Relaxed structures from a DFT study of MoCl5 adsorbed on hydroxylated anatase TiO2(001), with 4.7 terminal OH per nm²

They can include metastable forms and reference structures, such as a clean host or a free molecule. Learned potentials proposed many of the starting structures, and made any amorphous part.

A slab (Cl5H12MoO78Ti36, net moment 1 μB), relaxed in r2SCAN+rVV10 with the first 63 atoms held:
132
Lattice="11.3252 0 0 0 11.3252 0 0 0 33" pbc="T T F"
H 8.209 0.358 5
H 1.219 0.565 5.51
H 5.074 3.08 5.616
O 7.602 0.597 5.709
H 11.316 2.146 5.725
O 0.296 0.587 5.818
O 3.492 0.589 5.821
H 3.692 1.567 5.768
H 7.426 2.144 5.76
O 11.254 3.138 5.788
O 4.137 3.077 5.883
O 7.269 3.125 5.881
O 0.017 5.879 6.621
O 3.733 5.895 6.627
O 7.56 5.909 6.598
O 11.28 9.149 6.622
O 3.805 9.166 6.598
O 7.571 9.197 6.658
Ti 11.31 4.165 7.205
Ti 3.755 10.856 7.22
Ti 7.536 10.867 7.233
Ti 3.772 4.221 7.28
Ti 7.527 4.213 7.252
Ti 11.322 10.812 7.269
Ti -0.001 7.499 7.414
Ti 3.772 7.538 7.405
Ti 7.549 7.511 7.417
O 9.453 11.131 7.65
O 5.666 11.151 7.643
O 1.909 3.917 7.657
O 9.411 4.004 7.693
O 5.644 4.198 7.778
O 5.663 7.532 7.775
O 9.434 7.519 7.785
O 1.884 7.566 7.78
O 1.871 10.9 7.752
O 3.765 3.738 9.233
O 7.541 3.722 9.218
O 11.323 3.737 9.187
O 7.551 11.246 9.197
O 11.315 11.25 9.237
O 3.781 11.277 9.204
O 3.774 7.502 9.328
O 7.546 7.479 9.333
O 11.324 7.494 9.337
Ti 1.874 3.714 9.639
Ti 9.431 3.734 9.633
Ti 5.655 11.305 9.639
Ti 9.438 11.298 9.65
Ti 5.659 3.75 9.663
Ti 1.887 7.501 9.727
Ti 5.658 7.518 9.728
Ti 9.437 7.51 9.728
Ti 1.89 11.271 9.658
O 1.877 1.839 10.058
O 5.665 1.846 10.059
O 9.434 1.844 10.06
O 1.883 5.615 10.093
O 5.657 5.631 10.125
O 9.435 5.617 10.103
O 1.894 9.389 10.119
O 5.66 9.404 10.093
O 9.427 9.398 10.096
O 5.658 11.294 11.632
O 9.435 11.293 11.635
O 1.883 3.715 11.671
O 5.658 3.722 11.69
O 9.43 3.719 11.68
O 1.871 7.504 11.679
O 5.668 7.519 11.688
O 9.433 7.512 11.681
O 1.884 11.287 11.653
Ti 1.872 9.407 12.035
Ti 5.667 9.416 12.026
Ti 9.432 9.414 12.028
Ti 1.875 1.853 12.104
Ti 5.673 1.852 12.102
Ti 9.434 1.862 12.099
Ti 1.867 5.601 12.105
Ti 5.67 5.602 12.116
Ti 9.432 5.601 12.119
O 3.77 9.368 12.42
O 7.547 9.383 12.426
O 11.318 9.375 12.431
O 3.772 1.797 12.536
O 7.55 1.799 12.531
O 11.322 1.803 12.538
O 3.77 5.611 12.525
O 11.32 5.583 12.542
O 7.541 5.595 12.555
O 9.436 5.94 14.035
O 1.889 5.955 14.025
O 1.884 9.451 13.987
O 5.656 9.457 13.976
O 9.431 9.469 13.982
O 1.891 1.731 14.082
O 5.66 1.714 14.069
O 9.434 1.717 14.079
O 5.639 5.879 14.065
Ti 3.77 9.412 14.316
Ti 7.546 9.408 14.346
Ti 11.317 9.416 14.35
Ti 7.556 1.436 14.533
Ti 11.314 1.446 14.534
Ti 3.775 1.453 14.495
Ti 3.771 6.099 14.46
Ti 7.551 6.074 14.534
Ti 11.316 6.094 14.518
O 3.774 11.113 15.027
O 3.768 7.774 15.101
O 7.533 7.8 15.135
O 11.32 7.811 15.145
O 0.009 11.104 15.105
O 7.534 11.095 15.106
O 3.68 4.926 15.874
O 0.031 5.038 15.905
O 7.577 5.02 15.917
O 11.317 2.479 16.047
H 3.848 3.456 15.997
H 11.309 4.05 16.05
O 3.832 2.438 16.116
O 7.533 2.458 16.05
H 7.579 4.032 16.067
H 3.027 5.051 16.586
H 7.03 2.136 16.817
H 0.495 2.171 16.82
Cl 5.409 0.413 17.729
Cl 2.149 0.478 17.669
Mo 3.804 2.02 18.213
Cl 5.438 3.642 18.318
Cl 2.122 3.664 18.283
Cl 3.769 1.661 20.415

A slab (Cl5H12MoO78Ti36, net moment 1 μB), relaxed in r2SCAN+rVV10 with the first 63 atoms held:
132
Lattice="11.3252 0 0 0 11.3252 0 0 0 33" pbc="T T F"
H 8.209 0.358 5
H 1.219 0.565 5.51
H 5.074 3.08 5.616
O 7.602 0.597 5.709
H 11.316 2.146 5.725
O 0.296 0.587 5.818
O 3.492 0.589 5.821
H 3.692 1.567 5.768
H 7.426 2.144 5.76
O 11.254 3.138 5.788
O 4.137 3.077 5.883
O 7.269 3.125 5.881
O 0.017 5.879 6.621
O 3.733 5.895 6.627
O 7.56 5.909 6.598
O 11.28 9.149 6.622
O 3.805 9.166 6.598
O 7.571 9.197 6.658
Ti 11.31 4.165 7.205
Ti 3.755 10.856 7.22
Ti 7.536 10.867 7.233
Ti 3.772 4.221 7.28
Ti 7.527 4.213 7.252
Ti 11.322 10.812 7.269
Ti -0.001 7.499 7.414
Ti 3.772 7.538 7.405
Ti 7.549 7.511 7.417
O 9.453 11.131 7.65
O 5.666 11.151 7.643
O 1.909 3.917 7.657
O 9.411 4.004 7.693
O 5.644 4.198 7.778
O 5.663 7.532 7.775
O 9.434 7.519 7.785
O 1.884 7.566 7.78
O 1.871 10.9 7.752
O 3.765 3.738 9.233
O 7.541 3.722 9.218
O 11.323 3.737 9.187
O 7.551 11.246 9.197
O 11.315 11.25 9.237
O 3.781 11.277 9.204
O 3.774 7.502 9.328
O 7.546 7.479 9.333
O 11.324 7.494 9.337
Ti 1.874 3.714 9.639
Ti 9.431 3.734 9.633
Ti 5.655 11.305 9.639
Ti 9.438 11.298 9.65
Ti 5.659 3.75 9.663
Ti 1.887 7.501 9.727
Ti 5.658 7.518 9.728
Ti 9.437 7.51 9.728
Ti 1.89 11.271 9.658
O 1.877 1.839 10.058
O 5.665 1.846 10.059
O 9.434 1.844 10.06
O 1.883 5.615 10.093
O 5.657 5.631 10.125
O 9.435 5.617 10.103
O 1.894 9.389 10.119
O 5.66 9.404 10.093
O 9.427 9.398 10.096
O 5.641 11.294 11.636
O 9.457 11.285 11.644
O 1.913 3.731 11.657
O 5.662 3.735 11.694
O 9.411 3.738 11.668
O 1.866 7.483 11.695
O 5.662 7.533 11.666
O 9.443 7.496 11.674
O 1.868 11.284 11.667
Ti 5.646 9.431 12.044
Ti 9.452 9.413 12.034
Ti 1.879 1.847 12.113
Ti 5.65 1.858 12.108
Ti 9.458 1.86 12.085
Ti 1.932 5.585 12.095
Ti 5.669 5.622 12.089
Ti 9.392 5.601 12.092
Ti 1.843 9.405 12.062
O 7.546 9.409 12.439
O 3.783 1.814 12.546
O 7.54 1.785 12.504
O -0.001 1.905 12.458
O 3.774 5.618 12.526
O 7.557 5.601 12.54
O 3.75 9.401 12.455
O 11.31 9.378 12.469
O 0.006 5.565 12.582
O 9.435 1.736 14.015
O 5.667 6.073 13.963
O 9.448 9.23 13.964
O 1.841 9.303 14.013
O 5.653 9.408 13.997
O 5.687 1.718 14.1
O 1.868 1.763 14.06
O 1.911 5.718 14.12
O 9.446 5.889 14.063
Ti 3.739 9.387 14.361
Ti 7.538 9.373 14.35
Ti 11.279 9.46 14.446
Ti 7.546 1.427 14.472
Ti 11.308 1.681 14.533
Ti 11.315 5.657 14.455
Ti 3.805 6.044 14.497
Ti 7.526 6.079 14.518
Ti 3.756 1.447 14.55
O 0.039 11.188 14.678
O 0.023 3.821 14.878
O 7.626 11.066 15.042
O 3.775 7.713 15.11
O 3.737 11.054 15.078
O 7.529 7.755 15.174
O 0.307 7.519 15.301
H 11.253 3.719 15.845
O 4.297 4.882 15.824
O 7.215 4.946 15.845
O 3.725 2.385 16.034
O 7.779 2.476 15.987
H 7.448 3.97 15.965
H 5.258 4.875 16.022
H 3.852 3.369 16.094
O 11.005 1.872 16.361
H 8.651 2.378 16.405
Cl 10.147 9.432 16.771
H 11.076 1.089 16.919
Cl 10.302 5.677 16.919
Mo 0.492 7.621 17.162
Cl 2.005 9.354 17.236
Cl 2.144 6.11 17.54
Cl 11.089 7.718 19.299

A slab (Cl5H12MoO78Ti36, net moment 1 μB), relaxed in r2SCAN+rVV10 with the first 63 atoms held:
132
Lattice="11.3252 0 0 0 11.3252 0 0 0 33" pbc="T T F"
H 8.209 0.358 5
H 1.219 0.565 5.51
H 5.074 3.08 5.616
O 7.602 0.597 5.709
H 11.316 2.146 5.725
O 0.296 0.587 5.818
O 3.492 0.589 5.821
H 3.692 1.567 5.768
H 7.426 2.144 5.76
O 11.254 3.138 5.788
O 4.137 3.077 5.883
O 7.269 3.125 5.881
O 0.017 5.879 6.621
O 3.733 5.895 6.627
O 7.56 5.909 6.598
O 11.28 9.149 6.622
O 3.805 9.166 6.598
O 7.571 9.197 6.658
Ti 11.31 4.165 7.205
Ti 3.755 10.856 7.22
Ti 7.536 10.867 7.233
Ti 3.772 4.221 7.28
Ti 7.527 4.213 7.252
Ti 11.322 10.812 7.269
Ti -0.001 7.499 7.414
Ti 3.772 7.538 7.405
Ti 7.549 7.511 7.417
O 9.453 11.131 7.65
O 5.666 11.151 7.643
O 1.909 3.917 7.657
O 9.411 4.004 7.693
O 5.644 4.198 7.778
O 5.663 7.532 7.775
O 9.434 7.519 7.785
O 1.884 7.566 7.78
O 1.871 10.9 7.752
O 3.765 3.738 9.233
O 7.541 3.722 9.218
O 11.323 3.737 9.187
O 7.551 11.246 9.197
O 11.315 11.25 9.237
O 3.781 11.277 9.204
O 3.774 7.502 9.328
O 7.546 7.479 9.333
O 11.324 7.494 9.337
Ti 1.874 3.714 9.639
Ti 9.431 3.734 9.633
Ti 5.655 11.305 9.639
Ti 9.438 11.298 9.65
Ti 5.659 3.75 9.663
Ti 1.887 7.501 9.727
Ti 5.658 7.518 9.728
Ti 9.437 7.51 9.728
Ti 1.89 11.271 9.658
O 1.877 1.839 10.058
O 5.665 1.846 10.059
O 9.434 1.844 10.06
O 1.883 5.615 10.093
O 5.657 5.631 10.125
O 9.435 5.617 10.103
O 1.894 9.389 10.119
O 5.66 9.404 10.093
O 9.427 9.398 10.096
O 5.665 11.28 11.61
O 1.896 3.738 11.657
O 5.656 3.729 11.695
O 9.398 3.741 11.664
O 1.873 7.494 11.671
O 5.643 7.519 11.694
O 9.461 7.499 11.681
O 1.858 11.293 11.671
O 9.449 11.293 11.655
Ti 1.859 9.419 12.042
Ti 5.667 9.415 12.046
Ti 5.649 1.825 12.085
Ti 1.855 1.869 12.107
Ti 9.441 1.874 12.099
Ti 1.917 5.613 12.083
Ti 5.651 5.59 12.105
Ti 9.39 5.607 12.098
Ti 9.473 9.419 12.05
O 3.768 9.438 12.442
O 7.565 9.386 12.447
O 3.761 1.827 12.511
O 7.542 1.807 12.499
O 11.303 1.907 12.478
O 3.756 5.621 12.536
O 7.54 5.631 12.54
O 0.004 9.389 12.465
O 0.001 5.554 12.563
O 5.657 1.46 13.981
O 1.864 9.201 13.965
O 9.477 9.287 14
O 5.662 9.433 13.997
O 1.879 1.817 14.068
O 9.394 1.837 14.093
O 5.631 5.808 14.059
O 9.455 5.853 14.066
O 1.861 5.95 14.063
Ti 3.772 9.404 14.347
Ti 0.001 5.703 14.443
Ti 7.578 9.353 14.354
Ti 0.036 9.482 14.443
Ti 3.764 1.429 14.488
Ti 7.543 1.397 14.466
Ti 7.531 6.013 14.527
Ti 3.789 6.085 14.509
Ti 11.31 1.719 14.559
O 11.287 11.218 14.627
O 11.276 3.871 14.873
O 3.819 7.738 15.131
O 7.502 7.715 15.129
O 3.655 11.049 15.08
O 7.625 11.047 15.052
O 11.03 7.564 15.359
H 0.02 3.77 15.842
O 4.039 2.445 15.915
O 7.525 4.909 15.873
O 7.156 2.415 15.96
H 3.931 3.435 16.001
H 7.432 3.912 15.98
O 3.734 4.987 15.975
H 6.225 2.364 16.242
O 0.036 1.88 16.38
H 3.056 5.226 16.63
Cl 1.242 9.502 16.752
H 0.106 1.12 16.969
Cl 0.879 5.66 17.015
Mo 10.844 7.763 17.204
Cl 9.412 9.564 17.176
Cl 9.137 6.411 17.782
Cl 0.332 7.892 19.318

A slab (Cl5H12MoO78Ti36, net moment 1 μB), relaxed in r2SCAN+rVV10 with the first 63 atoms held:
132
Lattice="11.3252 0 0 0 11.3252 0 0 0 33" pbc="T T F"
H 8.209 0.358 5
H 1.219 0.565 5.51
H 5.074 3.08 5.616
O 7.602 0.597 5.709
H 11.316 2.146 5.725
O 0.296 0.587 5.818
O 3.492 0.589 5.821
H 3.692 1.567 5.768
H 7.426 2.144 5.76
O 11.254 3.138 5.788
O 4.137 3.077 5.883
O 7.269 3.125 5.881
O 0.017 5.879 6.621
O 3.733 5.895 6.627
O 7.56 5.909 6.598
O 11.28 9.149 6.622
O 3.805 9.166 6.598
O 7.571 9.197 6.658
Ti 11.31 4.165 7.205
Ti 3.755 10.856 7.22
Ti 7.536 10.867 7.233
Ti 3.772 4.221 7.28
Ti 7.527 4.213 7.252
Ti 11.322 10.812 7.269
Ti -0.001 7.499 7.414
Ti 3.772 7.538 7.405
Ti 7.549 7.511 7.417
O 9.453 11.131 7.65
O 5.666 11.151 7.643
O 1.909 3.917 7.657
O 9.411 4.004 7.693
O 5.644 4.198 7.778
O 5.663 7.532 7.775
O 9.434 7.519 7.785
O 1.884 7.566 7.78
O 1.871 10.9 7.752
O 3.765 3.738 9.233
O 7.541 3.722 9.218
O 11.323 3.737 9.187
O 7.551 11.246 9.197
O 11.315 11.25 9.237
O 3.781 11.277 9.204
O 3.774 7.502 9.328
O 7.546 7.479 9.333
O 11.324 7.494 9.337
Ti 1.874 3.714 9.639
Ti 9.431 3.734 9.633
Ti 5.655 11.305 9.639
Ti 9.438 11.298 9.65
Ti 5.659 3.75 9.663
Ti 1.887 7.501 9.727
Ti 5.658 7.518 9.728
Ti 9.437 7.51 9.728
Ti 1.89 11.271 9.658
O 1.877 1.839 10.058
O 5.665 1.846 10.059
O 9.434 1.844 10.06
O 1.883 5.615 10.093
O 5.657 5.631 10.125
O 9.435 5.617 10.103
O 1.894 9.389 10.119
O 5.66 9.404 10.093
O 9.427 9.398 10.096
O 1.878 11.289 11.649
O 5.639 11.297 11.618
O 9.449 11.291 11.627
O 1.876 3.723 11.671
O 5.666 3.727 11.692
O 9.432 3.726 11.68
O 1.899 7.503 11.689
O 5.655 7.524 11.696
O 9.43 7.511 11.69
Ti 1.884 9.407 12.04
Ti 5.645 9.418 12.025
Ti 9.441 9.411 12.025
Ti 5.64 1.844 12.095
Ti 1.875 1.851 12.1
Ti 9.442 1.854 12.086
Ti 1.892 5.596 12.117
Ti 5.654 5.598 12.121
Ti 9.453 5.594 12.121
O 3.768 9.438 12.434
O 7.544 9.447 12.412
O 11.322 9.389 12.427
O 3.758 1.842 12.539
O 7.547 1.811 12.502
O 11.315 1.824 12.523
O 3.784 5.623 12.545
O 0.003 5.625 12.551
O 7.547 5.645 12.551
O 5.667 1.567 14.026
O 9.428 1.619 14.043
O 1.882 9.411 13.994
O 5.66 9.44 13.977
O 9.428 9.421 13.974
O 1.854 1.646 14.065
O 1.909 5.845 14.06
O 5.67 5.783 14.099
O 9.427 5.79 14.076
Ti 7.543 9.422 14.312
Ti 11.319 9.385 14.347
Ti 3.769 9.437 14.354
Ti 3.764 1.434 14.527
Ti 7.547 1.393 14.451
Ti 11.323 1.4 14.514
Ti 0.006 6.046 14.548
Ti 3.768 6.076 14.535
Ti 7.552 6.053 14.501
O 7.541 7.733 15.02
O 3.803 7.757 15.095
O 11.311 7.765 15.129
O 7.547 11.062 15.115
O 11.294 11.056 15.115
O 3.757 11.054 15.152
O 3.811 2.504 15.901
O 7.546 2.559 15.873
O 11.22 2.464 16.003
H 7.672 4.055 15.989
O 0.067 5.03 15.96
H 3.779 3.493 16.055
H 0.083 4.04 16.062
O 3.769 5.061 16.055
O 7.618 5.065 16.113
H 6.92 2.451 16.613
H 10.509 2.356 16.652
H 4.29 5.395 16.807
Cl 5.863 6.983 17.738
Cl 9.109 7.106 17.721
Cl 5.971 3.765 18.235
Mo 7.596 5.474 18.21
Cl 9.307 3.911 18.387
Cl 7.47 5.774 20.423
